Relaxed structures from a DFT study of one added water molecule (whole or as two hydroxyls) in amorphous In-Zn oxide (In:Zn = 2:1)

They can include metastable forms and reference structures, such as a clean host or a free molecule. Learned potentials proposed many of the starting structures, and made any amorphous part.

A periodic cell (H2In48O97Zn24), relaxed in r2SCAN:
171
Lattice="13.0532 0 0 0 13.0532 0 0 0 13.0532" pbc="T T T"
Zn 4.276 4.613 0.267
O 0.073 7.876 0.31
O 9.768 8.898 0.259
In 0.876 12.193 0.35
O 6.915 3.532 0.531
Zn 10.184 10.84 0.487
O 4.666 11.456 0.545
O 5.223 6.27 0.555
O 5.189 0.998 0.702
In 11.011 0.764 0.835
Zn 6.493 10.613 0.753
O 9.173 12.741 0.841
In 7.383 5.492 0.886
O 11.928 11.844 0.882
O 12.498 4.986 1
O 2.554 5.461 0.97
O 2.391 0.552 1.078
O 12.887 1.611 1.197
O 9.418 4.717 1.222
Zn 3.561 7.105 1.407
O 3.27 8.969 1.43
O 7.834 7.387 1.66
Zn 5.83 2.531 1.822
O 3.985 3.251 1.751
In 13.006 6.954 2.126
In 4.128 12.877 2.077
Zn 7.874 0.042 2.195
Zn 8.746 3.074 2.29
In 12.322 3.332 2.29
Zn 9.647 8.424 2.279
O 10.473 2.099 2.395
O 7.02 11.251 2.429
O 1.179 11.557 2.389
O 10.221 10.38 2.512
O 11.01 7.161 2.735
In 0.99 0.803 2.792
O 7.327 1.806 2.841
In 12.24 10.812 2.83
Zn 10.135 5.507 2.912
In 2.69 4.476 2.984
O 0.406 8.923 2.999
O 6.417 5.302 3.073
H 5.44 5.415 3.096
In 2.432 9.933 3.05
O 3.998 6.309 3.21
In 6.644 7.588 3.335
O 1.061 2.987 3.428
O 1.133 5.897 3.467
O 3.927 11.464 3.549
O 12.255 13.034 3.737
O 11.546 4.429 3.837
O 8.896 4.305 3.89
H 3.634 6.851 3.92
O 8.378 8.775 3.862
In 8.717 10.87 3.941
O 8.959 12.95 3.938
Zn 5.622 10.627 3.965
O 2.539 0.854 4.102
Zn 10.586 0.965 4.099
O 5.273 8.746 4.362
O 5.277 0.865 4.57
O 12.111 10.36 4.931
In 7.304 0.744 5.006
O 3.474 3.915 5.009
In 7.268 4.795 5.032
O 2.319 9.397 5.046
In 13.023 5.253 5.087
In 0.366 8.681 5.122
O 6.913 11.49 5.053
Zn 10.204 3.697 5.271
O 7.027 6.835 5.328
In 1.798 2.355 5.449
Zn 12.797 12.22 5.388
In 3.64 12.764 5.438
Zn 4.791 2.536 5.461
O 10.054 1.833 5.767
In 8.637 8.174 5.843
O 6.661 3.005 6.007
O 0.475 6.944 6.128
O 9.232 10.336 6.062
O 1.494 12.127 6.243
O 1.168 4.128 6.443
O 11.541 4.567 6.441
In 5.3 7.943 6.369
O 0.151 1.63 6.622
O 10.465 7.766 6.567
O 4.421 11.283 6.625
O 3.419 1.554 6.661
O 8.75 4.869 6.658
In 11.188 10.054 6.828
In 2.99 5.048 6.888
O 7.946 0.084 6.982
In 2.382 10.261 6.984
In 7.417 10.979 6.956
O 11.577 12.277 7.022
O 4.882 5.979 7.119
O 7.098 8.815 7.231
O 0.288 9.46 7.3
In 10.056 0.615 7.495
In 10.411 5.9 7.604
O 3.864 8.829 7.629
In 12.549 3.264 7.754
In 7.766 3.519 7.811
In 0.478 13.047 7.907
Zn 0.622 7.421 8.043
O 2.211 6.25 8.461
O 3.571 3.784 8.636
O 8.828 2.024 8.718
In 4.64 11.574 8.687
O 5.243 0.561 8.837
In 3.556 1.724 8.768
O 10.862 9.821 8.842
O 2.586 11.524 8.752
Zn 5.166 5.069 8.877
O 11.965 6.8 8.866
O 6.776 11.293 8.925
In 7.331 0.438 9.029
O 10.872 4.219 8.975
Zn 7.514 7.934 8.975
O 9.002 6.689 9.126
O 1.627 1.137 9.338
O 11.733 1.438 9.254
O 0.588 3.856 9.45
O 6.586 3.962 9.411
In 3.474 7.813 9.382
Zn 12.942 9.832 9.363
O 9.343 12.62 9.431
O 13.049 11.762 9.548
O 1.49 8.634 9.6
In 10.531 8.035 9.916
O 5.778 8.18 9.874
Zn 9.496 10.742 9.872
In 2.421 4.79 10.162
In 10.203 2.713 10.32
In 12.223 5.297 10.332
O 4.226 5.97 10.346
O 8.502 9.137 10.321
In 1.945 12.329 10.55
In 11.531 12.732 10.608
In 6.568 10.016 10.725
Zn 8.815 5.665 10.807
O 4.662 11.002 10.795
In 0.369 2.267 10.871
O 12.156 8.841 11.018
O 7.021 1.056 11.114
O 3.514 0.606 11.27
O 8.738 3.822 11.286
O 0.991 5.962 11.281
In 6.723 3.183 11.471
O 11.793 3.588 11.607
O 10.675 6.343 11.57
In 1.097 8.094 11.581
O 3.345 8.165 11.64
O 10.23 11.396 11.61
O 0.285 0.322 11.705
In 5.399 7.138 11.724
O 10.393 1.141 11.825
O 4.654 3.418 11.83
O 1.869 3.326 11.932
In 5.322 12.812 11.942
In 8.683 12.923 11.855
O 7.482 6.479 11.973
O 1.801 10.865 12.104
O 7.11 11.577 12.107
O 6.239 9.034 12.644
In 3.651 9.966 12.61
Zn 11.349 8.05 12.666
Zn 8.068 8.197 12.811
In 3.34 2.046 12.867
Zn 10.791 4.755 12.927
Zn 1.052 4.884 12.957

A periodic cell (H2In48O97Zn24), relaxed in HSE06:
171
Lattice="13.0532 0 0 0 13.0532 0 0 0 13.0532" pbc="T T T"
Zn 4.294 4.604 0.258
O 0.081 7.846 0.298
O 9.783 8.906 0.269
In 0.869 12.218 0.354
O 6.867 3.571 0.495
O 5.218 6.279 0.522
Zn 10.195 10.847 0.488
O 4.676 11.419 0.52
O 5.19 0.963 0.693
Zn 6.503 10.61 0.734
In 11.006 0.764 0.835
O 9.179 12.738 0.825
In 7.378 5.498 0.885
O 11.93 11.856 0.891
O 12.502 4.951 1.002
O 2.558 5.447 0.96
O 2.39 0.557 1.096
O 12.881 1.583 1.228
O 9.402 4.69 1.217
Zn 3.567 7.098 1.397
O 3.251 8.971 1.427
O 3.975 3.231 1.726
O 7.847 7.373 1.676
Zn 5.833 2.513 1.78
In 4.119 12.818 2.005
In 13.015 6.965 2.122
Zn 7.883 0.024 2.185
Zn 8.759 3.061 2.33
In 12.341 3.317 2.299
Zn 9.681 8.43 2.286
O 10.484 2.083 2.4
O 7.028 11.229 2.428
O 1.172 11.562 2.38
O 10.234 10.39 2.535
O 11.024 7.138 2.709
In 0.992 0.792 2.807
O 7.324 1.789 2.818
In 12.239 10.837 2.848
Zn 10.156 5.478 2.891
In 2.688 4.461 2.962
O 0.397 8.938 3.006
In 2.417 9.945 3.034
O 6.419 5.337 3.101
H 5.443 5.452 3.125
O 3.992 6.269 3.189
O 1.078 2.976 3.415
O 1.124 5.883 3.438
In 6.693 7.582 3.362
O 3.929 11.483 3.527
O 11.561 4.407 3.837
O 12.265 13.015 3.761
O 8.905 4.308 3.908
H 3.657 6.806 3.91
O 8.41 8.77 3.877
Zn 5.61 10.611 3.949
In 8.712 10.859 3.943
O 8.941 12.934 3.948
Zn 10.585 0.945 4.101
O 2.458 0.83 4.184
O 5.301 8.72 4.365
O 5.274 0.881 4.613
O 12.109 10.368 4.949
In 7.274 0.684 4.99
O 3.455 3.921 5.003
In 7.292 4.81 5.047
O 2.302 9.484 5.038
In 13.018 5.282 5.064
In 0.383 8.721 5.126
O 6.902 11.462 5.058
Zn 10.216 3.694 5.284
O 7.06 6.84 5.35
Zn 12.812 12.216 5.423
In 3.64 12.789 5.448
In 1.786 2.376 5.46
Zn 4.795 2.566 5.48
O 10.076 1.826 5.768
In 8.639 8.193 5.86
O 6.642 3.07 6.029
O 0.457 6.973 6.088
O 9.229 10.348 6.074
O 1.462 12.156 6.347
O 1.165 4.165 6.415
O 11.543 4.617 6.428
In 5.305 7.941 6.373
O 10.441 7.78 6.607
O 4.38 11.323 6.647
O 3.417 1.582 6.659
O 0.144 1.685 6.659
O 8.756 4.858 6.684
In 11.188 10.063 6.834
In 2.992 5.053 6.877
O 7.912 0.087 6.97
In 2.378 10.291 7.005
In 7.414 10.975 6.959
O 11.542 12.299 7.04
O 4.869 5.988 7.104
O 7.093 8.821 7.227
O 0.292 9.462 7.302
In 10 0.603 7.468
In 10.398 5.902 7.609
O 3.846 8.809 7.602
In 12.562 3.334 7.732
In 7.756 3.518 7.819
In 0.401 0.053 7.946
Zn 0.612 7.414 8.02
O 2.211 6.249 8.439
O 3.554 3.792 8.627
In 3.555 1.741 8.741
O 8.827 2.018 8.696
In 4.638 11.59 8.707
O 10.881 9.824 8.838
O 2.616 11.413 8.834
O 5.229 0.572 8.86
Zn 5.149 5.074 8.871
O 11.962 6.776 8.865
O 6.756 11.297 8.904
In 7.319 0.435 9.03
O 10.891 4.197 8.956
Zn 7.527 7.952 8.978
O 9.018 6.699 9.14
O 1.659 1.121 9.337
O 11.78 1.424 9.331
O 0.593 3.862 9.437
O 6.564 3.955 9.396
In 3.461 7.821 9.366
Zn 12.963 9.844 9.364
O 9.303 12.628 9.425
O 1.476 8.6 9.606
O -0.001 11.776 9.563
In 10.548 8.036 9.887
O 5.784 8.184 9.875
Zn 9.526 10.757 9.867
In 2.411 4.803 10.14
In 10.212 2.703 10.309
In 12.213 5.284 10.33
O 4.21 5.989 10.334
O 8.509 9.163 10.294
In 1.95 12.335 10.55
In 6.581 10.017 10.725
In 11.561 12.745 10.651
In 0.37 2.268 10.843
Zn 8.826 5.666 10.826
O 4.697 10.998 10.806
O 12.152 8.816 11.009
O 7.024 1.054 11.107
O 8.723 3.803 11.232
O 3.513 0.57 11.311
O 0.981 5.938 11.27
In 6.713 3.179 11.448
O 11.79 3.583 11.588
O 10.682 6.327 11.571
In 1.087 8.05 11.567
O 3.335 8.177 11.626
O 10.248 11.42 11.6
O 0.301 0.338 11.714
In 5.405 7.151 11.708
O 10.385 1.148 11.838
O 4.651 3.394 11.817
In 8.691 12.927 11.841
O 1.867 3.307 11.911
In 5.332 12.801 11.929
O 7.487 6.477 11.982
O 1.805 10.905 12.122
O 7.126 11.586 12.095
O 6.276 9.027 12.63
In 3.622 9.965 12.595
Zn 11.349 8.032 12.654
Zn 8.081 8.185 12.832
In 3.339 2.039 12.855
Zn 10.804 4.745 12.935
Zn 1.058 4.86 12.952

A periodic cell (H2In48O97Zn24), relaxed in r2SCAN:
171
Lattice="13.0532 0 0 0 13.0532 0 0 0 13.0532" pbc="T T T"
O 9.856 8.906 0.22
Zn 4.521 4.553 0.3
O 0.161 7.849 0.328
O 6.726 3.678 0.443
In 0.943 12.211 0.385
Zn 10.233 10.832 0.464
O 5.202 6.328 0.551
O 4.723 11.453 0.642
O 5.27 0.99 0.724
Zn 6.546 10.573 0.737
In 11.078 0.746 0.797
O 9.245 12.73 0.828
Zn 3.421 7.191 0.937
O 11.977 11.827 0.874
O 12.582 4.987 1.026
O 2.621 5.442 1.048
In 7.396 5.534 1.001
O 2.468 0.533 1.181
O 12.959 1.56 1.207
O 9.445 4.68 1.217
O 3.304 8.972 1.541
O 7.942 7.469 1.624
O 4.012 3.175 1.71
Zn 5.912 2.525 1.796
Zn 7.942 0.014 2.171
In 0.034 6.941 2.155
In 4.248 12.93 2.195
Zn 8.861 3.064 2.324
In 12.37 3.296 2.264
Zn 9.686 8.425 2.279
O 10.556 2.069 2.38
O 7.099 11.238 2.383
O 1.19 11.53 2.434
O 10.245 10.376 2.515
O 11.077 7.156 2.715
In 1.029 0.755 2.84
O 7.421 1.817 2.779
In 12.245 10.832 2.842
In 2.699 4.315 2.913
Zn 10.199 5.508 2.9
O 6.457 5.442 3.013
O 0.406 8.919 3.051
In 2.444 9.922 3.13
In 6.69 7.544 3.309
O 1.092 2.954 3.427
O 1.338 5.924 3.521
O 3.935 11.435 3.62
O 11.632 4.433 3.804
Zn 5.695 10.597 3.814
O 12.292 13.006 3.777
O 8.997 4.29 3.885
O 8.416 8.774 3.889
O 9.001 12.959 3.925
In 8.76 10.869 3.976
Zn 10.631 0.955 4.093
O 2.5 0.798 4.226
O 5.244 0.847 4.316
O 5.312 8.757 4.272
H 2.505 6.587 4.47
In 7.288 0.76 4.917
O 3.525 3.929 4.892
In 7.269 4.818 4.867
O 6.916 11.559 4.926
O 12.029 10.39 4.978
In 0.011 5.224 5.071
O 2.241 9.346 5.147
O 3.102 6.913 5.215
In 0.213 8.711 5.156
Zn 4.825 2.531 5.289
Zn 10.218 3.704 5.307
H 2.78 7.884 5.308
O 7.026 6.837 5.368
Zn 12.827 12.207 5.441
In 1.867 2.367 5.493
In 3.72 12.709 5.474
O 10.106 1.824 5.752
O 6.699 2.966 5.84
In 8.567 8.233 5.893
O 0.228 6.961 6.107
O 9.117 10.414 6.136
In 5.272 7.885 6.259
O 1.525 12.079 6.322
O 1.249 4.167 6.42
O 11.568 4.568 6.441
O 3.565 1.559 6.611
O 8.765 4.846 6.597
O 10.392 7.833 6.645
O 0.217 1.66 6.653
O 4.784 11.437 6.727
In 3.046 5.217 6.771
O 7.824 0.138 6.945
In 11.074 10.09 6.877
In 7.111 11.033 6.886
O 11.579 12.297 7.049
In 2.268 10.208 7.126
O 6.993 8.855 7.228
O 4.932 6.034 7.261
In 9.956 0.55 7.41
O 0.244 9.414 7.37
O 3.856 8.86 7.524
In 10.398 5.907 7.594
In 7.756 3.474 7.694
In 12.575 3.29 7.765
In 0.471 0.041 7.955
Zn 0.581 7.397 8.02
O 2.179 6.292 8.413
O 3.551 3.836 8.575
In 3.604 1.792 8.711
O 8.866 2.03 8.66
O 2.63 11.507 8.775
In 4.66 11.62 8.801
Zn 5.187 5.015 8.902
O 11.953 6.802 8.879
Zn 7.495 7.955 8.934
O 10.881 9.842 8.897
In 7.338 0.467 9.042
O 5.234 0.6 8.999
O 10.901 4.227 8.972
O 6.808 11.333 8.976
O 8.983 6.687 9.13
O 1.718 1.132 9.348
O 11.867 1.469 9.34
O 6.55 3.798 9.313
In 3.551 7.771 9.255
Zn 12.954 9.812 9.403
O 9.381 12.643 9.375
O 0.608 3.873 9.458
O 1.659 8.704 9.644
O 0.039 11.751 9.555
Zn 9.456 10.768 9.836
In 10.521 8.039 9.933
O 5.745 8.21 9.868
In 2.431 4.806 10.12
In 10.22 2.714 10.296
In 12.24 5.306 10.348
O 4.228 5.999 10.333
O 8.506 9.133 10.296
In 1.967 12.315 10.578
In 11.558 12.725 10.6
In 6.589 10.025 10.734
Zn 8.828 5.659 10.824
In 0.384 2.258 10.868
O 4.667 10.97 10.874
O 12.228 8.791 11.002
O 7.067 1.055 11.135
O 8.723 3.802 11.239
O 1.033 5.961 11.287
O 3.499 0.513 11.407
In 6.708 3.175 11.412
O 11.797 3.604 11.621
O 10.695 6.348 11.582
In 1.17 8.099 11.579
O 10.237 11.403 11.577
O 0.315 0.304 11.723
In 5.458 7.14 11.709
O 10.421 1.146 11.81
O 4.623 3.391 11.759
In 8.711 12.93 11.863
O 1.865 3.303 11.96
O 7.507 6.467 11.994
O 3.347 8.066 11.974
In 5.352 12.801 12.006
O 1.817 10.844 12.14
O 7.142 11.58 12.115
O 6.304 9.022 12.626
Zn 11.436 8.03 12.681
In 3.667 9.997 12.701
Zn 8.147 8.188 12.787
In 3.348 2.03 12.885
Zn 10.832 4.756 12.941
Zn 1.127 4.872 12.958

A periodic cell (H2In48O97Zn24), relaxed in HSE06:
171
Lattice="13.0532 0 0 0 13.0532 0 0 0 13.0532" pbc="T T T"
O 9.858 8.913 0.23
Zn 4.521 4.552 0.307
O 0.153 7.82 0.325
In 0.907 12.222 0.379
O 6.732 3.679 0.45
O 5.205 6.33 0.527
Zn 10.227 10.839 0.475
O 4.729 11.418 0.562
O 5.252 0.953 0.711
Zn 6.552 10.583 0.731
In 11.04 0.745 0.817
O 9.213 12.729 0.815
Zn 3.438 7.201 0.929
O 11.961 11.841 0.892
O 12.581 4.955 1.034
In 7.39 5.531 1.014
O 2.434 0.537 1.143
O 2.623 5.449 1.067
O 12.92 1.546 1.233
O 9.434 4.668 1.222
O 3.288 8.997 1.512
O 7.938 7.46 1.64
O 3.992 3.165 1.688
Zn 5.895 2.5 1.774
In 4.184 12.83 2.049
Zn 7.921 0.01 2.176
In 0.019 6.951 2.159
Zn 8.836 3.057 2.349
In 12.354 3.285 2.279
Zn 9.701 8.422 2.279
O 10.534 2.057 2.394
O 7.06 11.229 2.419
O 1.173 11.549 2.421
O 10.241 10.384 2.538
O 11.073 7.135 2.706
In 1.011 0.756 2.833
O 7.392 1.801 2.785
In 2.687 4.302 2.905
Zn 10.2 5.48 2.897
In 12.233 10.848 2.862
O 6.48 5.451 3.032
O 0.391 8.939 3.044
In 2.421 9.939 3.085
In 6.713 7.533 3.332
O 1.082 2.955 3.41
O 1.302 5.917 3.499
O 3.93 11.473 3.561
O 11.628 4.415 3.817
O 12.274 13.002 3.779
O 8.992 4.282 3.909
O 8.432 8.76 3.899
Zn 5.646 10.59 3.895
O 8.953 12.929 3.949
In 8.718 10.847 3.959
Zn 10.595 0.936 4.102
O 2.453 0.831 4.227
O 5.344 8.724 4.305
H 2.436 6.576 4.436
O 5.281 0.878 4.483
O 3.505 3.936 4.874
In 7.279 4.819 4.888
In 7.28 0.704 4.968
O 12.059 10.395 4.992
O 6.888 11.488 5.039
In 13.043 5.254 5.06
O 2.277 9.381 5.089
O 3.07 6.885 5.152
In 0.279 8.754 5.159
Zn 10.217 3.696 5.331
H 2.817 7.854 5.257
Zn 4.832 2.582 5.371
O 7.072 6.83 5.382
In 3.694 12.794 5.437
In 1.835 2.394 5.489
Zn 12.8 12.233 5.458
O 10.107 1.813 5.766
O 6.691 3.043 5.913
In 8.621 8.197 5.88
O 0.205 6.993 6.067
O 9.201 10.383 6.105
In 5.329 7.876 6.287
O 1.244 4.203 6.393
O 11.573 4.591 6.442
O 1.461 12.129 6.359
O 3.505 1.612 6.618
O 8.789 4.855 6.631
O 0.207 1.7 6.689
In 3.048 5.237 6.73
O 10.404 7.826 6.694
O 4.401 11.356 6.68
In 11.141 10.086 6.885
In 7.346 10.983 6.948
O 7.877 0.109 6.962
In 2.4 10.296 7.036
O 11.552 12.314 7.077
O 4.947 5.996 7.204
O 7.069 8.836 7.229
O 0.328 9.428 7.361
In 9.973 0.588 7.453
O 3.865 8.789 7.498
In 10.41 5.899 7.612
In 7.761 3.518 7.735
In 12.598 3.341 7.752
In 0.438 0.058 7.971
Zn 0.592 7.41 7.982
O 2.187 6.29 8.379
O 3.543 3.835 8.584
In 3.581 1.799 8.701
O 8.849 2.038 8.664
In 4.644 11.634 8.746
O 2.631 11.428 8.845
O 5.228 0.607 8.894
Zn 5.165 5.021 8.886
O 11.982 6.775 8.879
O 10.921 9.845 8.889
O 6.75 11.324 8.916
In 7.322 0.471 9.032
O 10.921 4.207 8.97
Zn 7.531 7.955 8.957
O 9.028 6.694 9.161
In 3.538 7.779 9.245
O 1.714 1.129 9.348
O 6.566 3.858 9.34
O 11.841 1.441 9.372
Zn 13.039 9.827 9.397
O 9.301 12.642 9.415
O 0.61 3.87 9.456
O 0.039 11.771 9.576
O 1.663 8.658 9.691
In 10.567 8.039 9.891
O 5.764 8.204 9.87
Zn 9.526 10.771 9.864
In 2.417 4.835 10.077
In 10.228 2.709 10.303
O 4.212 6.024 10.315
O 8.515 9.167 10.272
In 12.234 5.29 10.353
In 1.98 12.338 10.575
In 6.595 10.027 10.72
In 11.597 12.743 10.654
O 4.697 10.979 10.84
In 0.389 2.27 10.865
Zn 8.848 5.661 10.855
O 12.234 8.775 10.992
O 7.048 1.055 11.116
O 8.728 3.79 11.226
O 1.028 5.925 11.286
O 3.531 0.526 11.378
In 6.717 3.182 11.418
O 11.803 3.593 11.61
O 10.714 6.332 11.59
In 1.156 8.037 11.585
O 10.275 11.427 11.587
O 0.331 0.331 11.73
In 5.47 7.143 11.697
O 10.411 1.15 11.834
O 4.646 3.385 11.772
In 8.716 12.932 11.832
O 1.868 3.287 11.959
O 7.509 6.459 12.008
O 3.342 8.058 11.977
In 5.366 12.793 11.964
O 1.829 10.9 12.148
O 7.156 11.586 12.093
O 6.33 9.026 12.609
In 3.645 9.989 12.644
Zn 11.427 8.025 12.662
Zn 8.145 8.178 12.808
In 3.357 2.033 12.856
Zn 10.845 4.754 12.956
Zn 1.139 4.85 12.971
